Relaxed surfaces of Ca8Bi5As (I-4)

Miller indices refer to the conventional cell with roughly a = 9.5 Å, c = 9.7 Å. A slab's termination, or an adsorbate's site, needn't be the most stable one. Unless it was free, the lattice is the bulk crystal's, which may come from another functional.

A (121) slab (3 As, 15 Bi and 24 Ca atoms), relaxed in r2SCAN+rVV10 with the first 14 atoms held:
42
Lattice="8.209 0 0 -0.1108 13.4274 0 0 0 25.7701" pbc="T T F"
Ca 1.498 0.297 11.387
Ca 5.678 4.845 11.373
As 6.767 1.751 11.48
Bi 2.643 3.489 11.506
Bi 8.083 10.959 11.91
Bi 4.018 7.577 11.972
Ca 5.656 12.77 13.01
Ca 1.504 6.027 13.192
Ca 7.084 8.356 13.44
Ca 2.802 10.191 13.409
Ca 0.322 2.589 13.789
Ca 4.632 2.573 13.833
Bi 2.662 0.09 14.378
Bi 6.666 5.144 14.397
Ca 6.119 7.505 6.777
Ca 2.69 10.897 7.009
Bi 7.846 10.018 7.383
As 3.655 8.374 7.751
Bi 2.053 0.408 8.145
Bi 6.093 4.614 8.099
Ca 3.134 5.983 9.156
Ca 7.183 12.519 9.204
Ca 0.289 3.072 9.541
Ca 4.568 1.918 9.61
Bi 8.016 6.455 9.788
Ca 1.699 9.232 9.83
Ca 5.651 9.241 9.769
Bi 3.861 12.102 9.963
Ca 4.177 6.912 15.262
Ca 0.125 11.74 15.271
As 1.326 8.444 15.409
Bi 5.414 10.179 15.396
Bi 2.526 4.077 15.929
Bi 6.669 1.142 15.976
Ca 0.276 6.083 16.72
Ca 4.278 12.672 16.822
Ca 1.346 1.332 17.129
Ca 5.409 3.941 17.154
Ca 3.245 9.209 17.615
Ca 7.542 9.44 17.665
Bi 5.699 6.945 18.255
Bi 1.55 11.78 18.3

A (114) slab (5 As, 25 Bi and 40 Ca atoms), relaxed in r2SCAN+rVV10 with the first 28 atoms held:
70
Lattice="13.3599 0 0 6.68 14.1864 0 0 0 27.0181" pbc="T T F"
Bi 9.178 11.503 11.42
Ca 10.663 1.731 11.579
Ca 11.652 13.515 11.615
Ca 7.494 8.819 11.701
As 10.02 7.157 11.764
Bi 17.542 9.868 12.003
Ca 8.434 4.611 12.142
Bi 7.548 1.277 12.656
Ca 4.926 3.077 12.69
Ca 16.057 12.844 12.677
Ca 12.545 5.832 12.768
Bi 13.36 11.105 12.887
Bi 19.172 13.877 13.223
Ca 15.068 8.435 13.43
Bi 2.498 5.212 13.666
Ca 10.663 9.627 13.826
Ca 14.174 2.528 13.948
Ca 4.972 7.224 13.862
As 3.34 0.867 14.01
Bi 10.862 3.577 14.25
Ca 8.434 12.506 14.389
Ca 9.377 6.553 14.924
Bi 7.548 9.173 14.903
Ca 18.286 10.972 14.937
Ca 12.545 13.727 15.015
Bi 6.68 4.814 15.134
Bi 12.492 7.586 15.469
Ca 8.388 2.144 15.676
Bi 7.793 13.95 8.018
Bi 6.949 9.121 8.177
Ca 9.356 11.335 8.298
Ca 11.744 1.341 8.4
Ca 7.446 5.761 8.399
Bi 12.351 12.518 8.517
Bi 3.882 0.814 8.734
Bi 9.594 8.011 8.912
Bi 9.384 3.431 8.96
Ca 7.764 0.786 9.409
Ca 11.648 5.545 9.394
Ca 4.202 8.051 9.559
As 16.826 13.424 9.746
Bi 14.253 7.768 9.925
Ca 15.074 11.058 9.937
Ca 5.928 12.042 10.399
Ca 11.756 9.623 10.537
Ca 2.407 5.079 10.566
Bi 13.374 3.185 10.652
Bi 5.609 5.636 10.882
Ca 1.613 0.478 11.225
Ca 3.981 3.262 15.942
Ca 11.626 0.785 16.045
Ca 14.001 10.429 16.006
Bi 15.761 12.962 16.098
As 16.781 8.73 16.417
Ca 15.13 6.261 16.496
Bi 10.998 11.536 16.818
Ca 6.075 7.371 17.063
Ca 11.558 4.588 17.152
Ca 2.809 0.243 17.377
Bi 14.444 3.123 17.421
Ca 8.284 10.281 17.715
Bi 5.73 1.58 17.88
Bi 6.527 12.824 17.975
Ca 11.352 8.675 18.055
Ca 17.281 11.06 18.114
As 10.093 2.369 18.313
Ca 7.73 4.108 18.386
Bi 8.859 7.047 18.584
Ca 8.288 0.241 18.7
Ca 12.6 1.474 19.291

A (321) slab (5 As, 25 Bi and 40 Ca atoms), relaxed in r2SCAN+rVV10 with the first 21 atoms held:
70
Lattice="8.209 0 0 -2.5517 20.5303 0 0 0 27.0487" pbc="T T F"
Ca -1.048 10.171 11.495
Ca 0.331 0.024 11.636
Ca 3.127 12.319 11.802
As 6.878 6.932 11.93
Ca 5.797 14.609 11.959
Bi 6.777 2.503 12.563
Ca 4.532 8.451 13.084
Bi 2.754 5.768 13.221
Ca 4.271 0.616 13.423
Bi 1.466 10.069 13.464
Bi 2.869 15.231 13.524
Ca 4.854 17.808 13.526
Ca 0.544 17.83 13.567
Bi 5.547 11.69 13.825
Ca 1.615 2.828 14.021
Ca 0.442 13.211 14.163
Ca 5.789 4.976 14.329
Ca 0.25 7.266 14.486
As -1.22 20.119 14.456
Bi -1.321 15.69 15.09
Ca 7.195 1.108 15.611
Bi 1.628 16.637 7.384
Ca 1.309 3.303 7.592
Ca 2.207 13.587 7.871
Bi 6.656 4.589 8.16
Bi 1.136 6.299 8.23
Bi 0.678 0.42 8.406
Ca -1.034 15.444 8.529
Ca 5.842 11.966 8.743
Bi 0.821 10.444 8.787
Ca 6.573 7.657 9.028
Ca 4.403 17.664 8.957
Ca 0.565 19.085 9.102
As 4.471 14.37 9.371
Ca 6.013 1.561 9.616
Bi 4.109 9.624 9.797
Bi 2.665 2.037 10.364
Bi 0.206 13.06 10.392
Ca 1.938 15.907 10.641
Ca 4.739 4.921 10.858
Ca 0.337 4.624 10.995
Ca 1.597 7.939 11.013
Bi -1.237 17.348 10.985
Bi 2.92 19.123 11.236
Bi 2.895 18.99 15.694
Ca 4.407 13.865 15.814
Bi 5.436 7.876 15.986
Ca -0.864 10.384 16.007
Bi 4.209 2.692 16.068
Ca 3.189 10.45 16.127
Bi 0.127 4.195 16.506
Ca 3.077 5.835 16.584
Ca 1.707 16.121 16.569
Ca 0.379 20.51 16.78
Ca -2.235 18.176 16.854
As 1.285 12.905 17.219
Bi 1.266 8.405 17.765
Ca -1.218 14.398 18.108
Ca 7.05 6.445 18.175
Ca 6.098 3.062 18.549
Bi 5.462 11.417 18.6
Bi 4.254 16.099 18.611
Ca 2.293 3.217 18.7
Bi 0.319 0.476 18.793
Ca 3.153 19.046 18.939
Ca 4.13 8.242 19.006
Ca 0.291 10.933 19.138
As 4.482 5.324 19.25
Ca 3.228 13.413 19.286
Bi -0.135 18.668 19.36

A (310) slab (4 As, 20 Bi and 32 Ca atoms), relaxed in r2SCAN+rVV10 with the first 25 atoms held:
56
Lattice="9.5427 0 0 -4.7714 14.9369 0 0 0 27.4762" pbc="T T F"
Bi 6.02 7.821 11.845
Bi 3.523 4.081 11.892
Ca 1.886 13.462 11.955
Ca 0.387 3.241 12.089
As 7.157 1.494 12.244
Ca 2.886 7.179 12.225
Ca -1.886 10.745 12.264
Ca -4.384 14.684 12.399
Ca 6.657 4.462 12.534
Bi 1.248 10.104 12.644
Bi -1.248 13.843 12.597
Ca 4.384 10.301 13.485
Bi 0 5.975 13.738
Ca 4.384 1.649 13.991
Bi 1.248 1.846 14.832
Ca 6.657 7.488 14.943
Bi 3.523 13.043 14.88
Ca 0.387 12.203 15.077
Ca 7.657 1.204 15.213
As -2.386 10.456 15.232
Ca 2.886 4.77 15.251
Ca 0.387 8.709 15.387
Ca -2.886 13.424 15.521
Bi 6.02 4.129 15.632
Bi 3.523 7.868 15.584
Ca -0.046 7.449 7.697
Bi 4.059 2.698 7.856
Bi 1.792 13.712 8.707
Bi -1.489 9.956 8.815
Bi 1.664 1.164 9.13
Ca 1.798 4.555 9.099
As 2.499 7.54 9.126
Ca 7.941 1.662 9.249
Bi -1.328 4.902 9.338
Ca 5.004 9.38 9.332
Ca -1.835 13.113 9.289
Ca 5.071 5.642 9.43
Ca 1.527 10.51 9.523
Bi 4.368 12.427 10.125
Ca 4.604 1.259 10.598
Ca -0.497 7.583 11.082
Ca -0.519 4.394 16.384
Ca 4.629 10.655 16.927
Bi -0.527 14.403 17.463
Ca 5.128 6.086 17.892
Ca 1.462 1.412 17.962
Bi 1.679 10.649 18.036
Ca 4.974 2.505 18.14
Ca -1.394 10.501 18.105
Ca 2.777 13.701 18.109
Bi -1.382 7.117 18.193
Ca 1.756 7.453 18.327
As 2.51 4.48 18.413
Bi 8.014 1.968 18.681
Bi -3.14 13.158 18.816
Ca -0.101 4.51 19.765

A (510) slab (6 As, 30 Bi and 48 Ca atoms), relaxed in r2SCAN+rVV10 with the first 32 atoms held:
84
Lattice="9.5427 0 0 -4.7714 24.085 0 0 0 26.079" pbc="T T F"
Ca 1.886 0.202 11.215
Ca 4.384 12.413 11.158
As -2.386 21.306 11.297
Ca -0.387 6.114 11.435
Ca -2.886 18.325 11.378
Ca 0.387 19.592 11.667
Bi 1.248 12.713 11.968
Ca 2.886 15.667 12.021
Bi 3.523 18.782 11.967
Bi 4.771 1.853 12.223
Ca -1.886 12.124 12.425
Bi -1.248 9.008 12.479
Bi 6.02 15.077 12.478
Ca 5.158 8.199 12.779
Ca 4.384 21.676 13.011
As 2.386 6.484 13.149
Ca 1.886 9.466 13.068
Ca 1.886 3.503 13.23
Ca -0.387 15.377 13.288
Ca 5.158 4.77 13.52
Bi 8.294 3.96 13.82
Bi 1.248 21.976 13.821
Ca 7.657 0.845 13.873
Bi 4.771 11.116 14.076
Bi 1.248 0.256 14.331
Bi -1.248 18.272 14.331
Ca -1.886 21.387 14.278
Ca 5.158 17.462 14.631
Ca -0.387 6.855 14.864
Ca 1.886 18.729 14.921
As 2.386 15.748 15.002
Ca 1.886 12.767 15.083
Ca 1.091 23.908 7.321
As 6.887 2.364 7.767
Ca 4.813 11.867 7.895
Bi -3.081 18.188 8.022
Ca 0.051 1.283 8.059
Ca 8.053 4.943 8.053
Bi -1.908 23.769 8.116
Bi 0.037 7.606 8.477
Ca -1.096 20.689 8.557
Bi 3.286 14.546 8.678
Bi 2.029 21.209 8.837
Ca 3.142 17.803 8.937
Ca 4.215 2.778 9.122
As -2.224 12.183 9.313
Ca 0.242 14.049 9.3
Ca 6.296 15.114 9.315
Ca 5.166 21.165 9.283
Bi -0.418 17.289 9.46
Ca 6.794 8.878 9.559
Ca 0.441 10.378 9.817
Bi 3.656 9.604 9.889
Bi 1.102 3.555 9.964
Ca 2.824 6.525 10.071
Bi 5.934 5.69 10.396
Bi 3.494 23.561 10.485
Ca 7.506 2.723 10.721
Ca 0.322 23.103 11.023
Ca 4.28 0.552 15.047
Ca 5.133 13.929 15.36
Ca -1.965 10.063 15.452
Ca 2.921 6.526 16.126
Bi -1.297 13.288 16.121
Bi 6.111 7.279 16.223
Bi 1.101 9.481 16.311
Ca 0.18 2.851 16.497
Bi 3.363 3.372 16.487
Ca 6.473 3.821 16.675
Bi 4.386 19.777 16.857
As 7.209 0.817 16.985
Ca 3.996 10.41 17.043
Ca 1.501 21.939 16.975
Ca -4.552 23.078 16.993
Ca 0.601 15.69 17.202
Bi -2.582 15.975 17.161
Ca -1.51 19.228 17.385
Bi -1.524 22.46 17.58
Ca 3.857 16.408 17.819
Bi -1.006 5.884 17.856
Bi 3.118 13.322 18.157
Ca 0.508 11.74 18.331
Bi 1.742 18.845 18.286
Ca 4.651 1.048 18.394
